Relaxed structures from a DFT study of anatase TiO2 with 2 Sc for Ti and 1 O vacancy in 12 formula units; lowest arrangement found, stress-free

They can include metastable forms, forms that only their symmetry keeps from distorting, and reference structures, such as a clean host or a free molecule. Many lattices were held, and may come from another functional. Learned potentials proposed many of the starting structures, and made any amorphous part.

A crystal, started in the anatase structure (Sc2Ti10O23), loosely relaxed in PBEsol with the lattice free:
{"group": "Cm", "cell": {"a": 10.515, "b": 11.38, "c": 7.544, "beta": 110.79}, "sites": [["O", "2a", 0.0452, 0.5, 0.6064], ["O", "2a", 0.0453, 0.5, 0.105], ["O", "2a", 0.1329, 0, 0.8961], ["O", "2a", 0.2774, 0.5, 0.4796], ["O", "2a", 0.2908, 0.5, 0.9742], ["O", "2a", 0.3826, 0, 0.2727], ["O", "2a", 0.3874, 0, 0.7807], ["O", "4b", 0.0432, 0.15, 0.1092], ["O", "4b", 0.0446, 0.1568, 0.6042], ["O", "4b", 0.1135, 0.3328, 0.3886], ["O", "4b", 0.1317, 0.3323, 0.8989], ["O", "4b", 0.2595, 0.1399, 0.4654], ["O", "4b", 0.2906, 0.165, 0.9813], ["O", "4b", 0.3755, 0.3251, 0.2655], ["O", "4b", 0.3882, 0.3188, 0.788], ["Sc", "4b", 0.3309, 0.3286, 0.505], ["Ti", "2a", 0.0864, 0.5, 0.3697], ["Ti", "2a", 0.0909, 0.5, 0.8829], ["Ti", "2a", 0.3344, 0, 0.001], ["Ti", "2a", 0.3529, 0, 0.5113], ["Ti", "4b", 0.0706, 0.1825, 0.3683], ["Ti", "4b", 0.0868, 0.1645, 0.8768], ["Ti", "4b", 0.3341, 0.3321, 0.9993]]}

A crystal, started in the anatase structure (23 O, 2 Sc and 10 Ti atoms), loosely relaxed in PBEsol with the lattice free:
35
Lattice="7.5119 -0.0213 -0.0015 1.8609 5.8428 4.9555 1.8931 -5.7819 4.8699" pbc="T T T"
O 7.447 -0.153 2.047
O 3.813 -0.009 2.159
Ti 7.52 -2.01 2.396
Ti 7.527 1.913 2.396
Ti 3.69 1.903 2.503
Ti 3.741 -1.723 2.583
O 5.565 -2.34 2.808
O 1.911 -2.104 2.818
O 1.873 1.805 2.858
O 5.625 1.881 2.863
O 7.391 -1.834 4.392
O 7.537 1.93 4.45
O 3.721 2.052 4.412
O 3.867 -1.728 4.496
Ti 5.64 -2.314 4.754
Ti 5.668 2.05 4.792
Sc 9.36 -1.973 4.937
Sc 5.642 5.648 4.946
Ti 9.361 1.872 4.996
Ti 9.349 5.727 5.011
O 5.595 -3.993 5.309
O 9.443 -4.002 5.369
O 9.398 0.036 5.388
O 9.336 3.801 5.414
O 5.649 3.667 5.648
O 5.593 0.716 5.962
O 5.62 -2.019 6.759
O 9.414 -2.016 7.01
O 9.41 1.875 6.959
Ti 9.414 -0.027 7.348
Ti 5.619 -0.326 7.458
O 7.509 -0.144 7.748
O 3.759 -0.069 7.782
O 9.464 -0.016 9.344
O 5.565 -0.133 9.374

A crystal, started in the anatase structure (23 O, 2 Sc and 10 Ti atoms), loosely relaxed in PBEsol with the lattice free:
35
Lattice="7.5549 0.0189 -0.0141 1.8942 5.7838 4.8452 1.8656 -5.8449 4.9297" pbc="T T T"
O 3.757 -0.126 1.61
O 7.506 0.119 1.814
Ti 7.553 2.012 2.31
Sc 7.546 -1.859 2.376
Sc 3.733 1.861 2.356
Ti 3.714 -1.713 2.57
O 1.792 1.862 2.837
O 5.707 1.93 2.808
O 1.904 -1.787 2.972
O 5.604 -1.685 2.962
O 3.761 1.852 4.426
O 7.53 1.956 4.394
O 3.761 -1.884 4.531
O 7.526 -1.935 4.564
Ti 5.653 -5.495 4.681
Ti 5.663 1.72 4.726
Ti 5.711 -1.862 4.813
Ti 9.409 1.93 4.807
Ti 9.399 5.745 4.798
Ti 9.43 -1.986 4.916
O 5.612 -3.79 5.118
O 9.429 3.893 5.087
O 9.447 -3.837 5.232
O 9.405 0.014 5.257
O 5.672 0.021 5.405
O 5.666 2.695 6.267
O 9.402 1.922 6.779
O 5.596 -1.975 6.894
O 9.426 -1.916 6.869
Ti 9.446 0.079 7.152
Ti 5.596 -0.282 7.351
O 7.483 0.134 7.596
O 3.773 0.111 7.661
O 9.387 -0.071 9.214
O 5.671 -0.173 9.277

A crystal, started in the anatase structure (23 O, 2 Sc and 10 Ti atoms), loosely relaxed in PBEsol with the lattice free:
35
Lattice="7.5386 -0.0172 -0.0164 1.8613 5.881 4.9421 1.8873 -5.7928 4.8263" pbc="T T T"
O 7.602 -1.071 1.159
O 3.771 -0.033 1.857
Sc 3.79 -1.973 2.393
Sc 3.774 1.909 2.42
Ti 7.513 -2.229 2.574
Ti 7.523 2.239 2.675
O 1.748 1.58 2.918
O 1.845 -2.112 3.014
O 5.729 -1.924 2.952
O 5.767 1.785 2.974
O 7.562 -2.006 4.553
O 3.764 -1.925 4.58
O 3.684 2.052 4.555
O 7.631 2.254 4.594
Ti 1.962 -5.578 4.724
Ti 5.638 -5.665 4.849
Ti 1.898 1.621 4.819
Ti 1.955 -2.015 4.888
Ti 5.671 -1.829 4.922
Ti 5.61 2.132 4.957
O 5.656 -3.842 5.149
O 5.597 3.922 5.176
O 9.389 -0.109 5.289
O 5.695 0.026 5.255
O 9.451 -3.92 5.509
O 5.661 1.921 6.82
O 9.382 1.952 6.781
O 5.613 -1.858 6.865
O 9.47 -1.842 6.991
Ti 5.65 0.014 7.209
Ti 9.351 0.062 7.383
O 7.531 0.03 7.654
O 3.764 0.093 7.726
O 5.655 0.177 9.251
O 9.418 0.18 9.266

A crystal, started in the anatase structure (23 O, 2 Sc and 10 Ti atoms), loosely relaxed in PBEsol with the lattice free:
35
Lattice="7.5407 -0.022 -0.0121 1.861 5.8531 4.9055 1.8941 -5.8218 4.8549" pbc="T T T"
O 7.477 0.028 1.948
O 3.823 0.073 2.047
Ti 7.519 1.921 2.297
Sc 7.562 -2.004 2.384
Ti 3.698 1.98 2.437
Ti 3.759 -1.625 2.598
O 1.88 1.92 2.687
O 5.631 2.045 2.717
O 5.525 -2.278 2.827
O 2.007 -2.085 2.921
O 3.812 2.008 4.302
O 7.46 1.95 4.282
O 7.48 -1.883 4.509
O 3.852 -1.659 4.524
Ti 5.678 -2.306 4.73
Ti 5.684 2.193 4.702
Sc 9.384 1.905 4.85
Ti 5.691 5.735 4.83
Ti 9.409 -1.974 4.925
Ti 9.386 5.752 4.943
O 5.631 -4.021 5.183
O 9.459 -3.874 5.192
O 9.417 3.938 5.241
O 9.374 -0.094 5.315
O 5.637 3.875 5.491
O 5.658 0.986 6.076
O 5.604 -1.938 6.678
O 9.465 -1.997 6.837
O 9.407 1.808 6.937
Ti 9.43 0.004 7.227
Ti 5.583 -0.235 7.4
O 7.534 -0.199 7.791
O 3.74 -0.075 7.756
O 5.649 -0.011 9.325
O 9.399 -0.007 9.362

A crystal, started in the anatase structure (23 O, 2 Sc and 10 Ti atoms), relaxed in PBEsol with the lattice free:
35
Lattice="7.5217 -0.0211 -0.0098 1.8582 5.8384 4.9519 1.8902 -5.7677 4.8544" pbc="T T T"
O 7.469 0.007 1.961
O 3.801 0.069 2.003
Ti 3.764 -1.91 2.333
Ti 3.759 1.984 2.438
Ti 7.457 -1.877 2.512
Ti 7.502 1.722 2.571
O 5.63 -1.933 2.807
O 1.887 -1.796 2.84
O 1.877 1.879 2.879
O 5.643 2.027 2.866
O 3.783 -1.755 4.384
O 7.506 -1.748 4.403
O 3.821 2.01 4.422
O 7.462 1.961 4.483
O 7.604 -5.478 4.602
Ti 1.931 -1.673 4.777
Ti 5.607 -1.751 4.928
Ti 5.613 2.064 4.939
Ti 1.876 5.591 4.94
Ti 5.616 -5.601 4.954
Sc 1.904 1.897 4.966
O 5.618 -3.769 5.248
O 5.631 0.087 5.266
O 9.37 3.871 5.421
O 5.649 3.981 5.359
O 9.401 -0.109 5.698
O 9.427 -3.106 5.855
O 5.627 -1.926 6.822
O 5.55 2.073 6.904
O 9.466 2.064 7.132
Sc 5.633 0.06 7.367
Ti 9.387 0.354 7.612
O 3.635 -0.256 7.884
O 7.608 -0.057 7.935
O 5.568 0.238 9.506

A crystal, started in the anatase structure (23 O, 2 Sc and 10 Ti atoms), relaxed in r2SCAN+rVV10 with the lattice free:
35
Lattice="7.5341 -0.0218 -0.0095 1.8607 5.8053 4.9374 1.8941 -5.7596 4.8687" pbc="T T T"
O 7.472 0.007 1.992
O 3.816 0.076 2.015
Ti 3.776 -1.894 2.346
Ti 3.769 1.991 2.436
Ti 7.469 -1.88 2.518
Ti 7.519 1.728 2.558
O 5.641 -1.934 2.809
O 1.889 -1.778 2.844
O 1.873 1.917 2.864
O 5.665 2.078 2.86
O 3.789 -1.773 4.391
O 7.517 -1.772 4.412
O 3.828 1.966 4.415
O 7.476 1.92 4.486
O 7.609 -5.476 4.622
Ti 1.931 -1.717 4.774
Ti 5.616 -1.775 4.93
Ti 5.626 2.029 4.927
Ti 1.878 5.59 4.946
Ti 5.627 -5.61 4.967
Sc 1.907 1.875 4.962
O 5.63 -3.766 5.262
O 5.64 0.075 5.261
O 5.658 3.962 5.35
O 9.388 3.859 5.415
O 9.417 -0.155 5.706
O 9.443 -3.217 5.772
O 5.634 -1.924 6.83
O 5.55 2.059 6.898
O 9.491 2.032 7.123
Sc 5.638 0.055 7.371
Ti 9.404 0.323 7.611
O 3.639 -0.269 7.898
O 7.619 -0.074 7.934
O 5.58 0.218 9.518

A crystal, started in the anatase structure (23 O, 2 Sc and 10 Ti atoms), relaxed in LDA with the lattice free:
35
Lattice="7.4688 -0.0214 -0.0109 1.8437 5.7538 4.8931 1.8765 -5.7058 4.8221" pbc="T T T"
O 7.406 0.003 1.972
O 3.779 0.073 2
Ti 3.742 -1.869 2.326
Ti 3.734 1.974 2.414
Ti 7.405 -1.862 2.486
Ti 7.451 1.712 2.536
O 5.589 -1.918 2.789
O 1.869 -1.768 2.812
O 1.855 1.9 2.839
O 5.614 2.059 2.833
O 7.452 -1.752 4.374
O 3.754 -1.745 4.35
O 3.792 1.942 4.375
O 7.414 1.914 4.446
O 7.538 -5.425 4.578
Ti 1.909 -1.701 4.724
Ti 5.58 -5.568 4.914
Ti 5.57 -1.767 4.884
Sc 1.89 1.858 4.918
Ti 5.577 2.007 4.888
Ti 1.863 5.552 4.901
O 5.585 -3.724 5.212
O 5.598 0.08 5.215
O 5.606 3.93 5.295
O 9.313 3.825 5.361
O 9.36 -3.199 5.706
O 9.331 -0.148 5.652
O 5.577 -1.9 6.774
O 5.502 2.043 6.838
O 9.4 2.017 7.051
Sc 5.587 0.059 7.302
Ti 9.32 0.319 7.535
O 3.612 -0.259 7.823
O 7.547 -0.084 7.858
O 5.534 0.23 9.426
